Relaxed structures: Fddd Ag2SO4(001) on P63/mmc WSe2(0001)

1 cell of Ag2SO4(001) on 3 of WSe2(0001), with [1-10] along [1-100]; the film is strained by −1.0% and −2.5% in the plane and +2.2% along its normal. The learned potential PET-MAD placed the film on the substrate, for up to three pairs of terminations. DFT then relaxed up to 6 Å on each side of the interface, with the rest of the substrate held and the rest of the film rigid, and the same atoms of each slab alone.

The strained slab of Fddd Ag2SO4(001) alone (12 Ag, 24 O and 6 S atoms), relaxed in r2SCAN+rVV10:
42
Lattice="0 5.7146 0 -4.949 -2.8573 0 0 0 32" pbc="T T F"
O -3.394 -1.683 7.011
O -2.727 1.69 6.993
S -3.064 2.853 7.844
Ag -4.674 -0.03 7.937
Ag -1.462 0.031 7.929
O -4.238 2.484 8.71
O -1.901 3.203 8.728
O -4.23 -0.339 10.315
O -1.887 0.279 10.315
Ag -1.464 2.773 11.144
Ag -4.654 2.877 11.141
S -3.058 -0.031 11.178
O -2.782 -1.212 12.038
O -3.334 1.151 12.038
O -0.81 2.58 13.547
O -0.346 0.21 13.551
Ag -3.917 1.313 14.393
S -0.579 1.396 14.414
Ag -2.186 4.332 14.392
O -4.352 -1.203 15.277
O -1.755 1.14 15.278
O -4.353 1.657 16.759
O -1.756 3.998 16.761
Ag -3.921 -1.546 17.645
Ag -2.189 1.477 17.646
S -0.579 4.254 17.623
O -0.811 -0.276 18.49
O -0.344 3.069 18.487
O -3.284 -1.706 19.992
O -2.82 1.638 19.996
Ag -1.468 -0.066 20.91
Ag -4.642 -0.001 20.905
S -3.054 2.824 20.86
O -4.236 2.568 21.719
O -1.874 3.083 21.722
O -4.243 -0.285 23.337
O -1.858 0.225 23.339
Ag -4.643 2.813 24.138
Ag -1.456 2.852 24.136
S -3.051 -0.029 24.212
O -3.287 1.172 25.048
O -2.818 -1.227 25.05
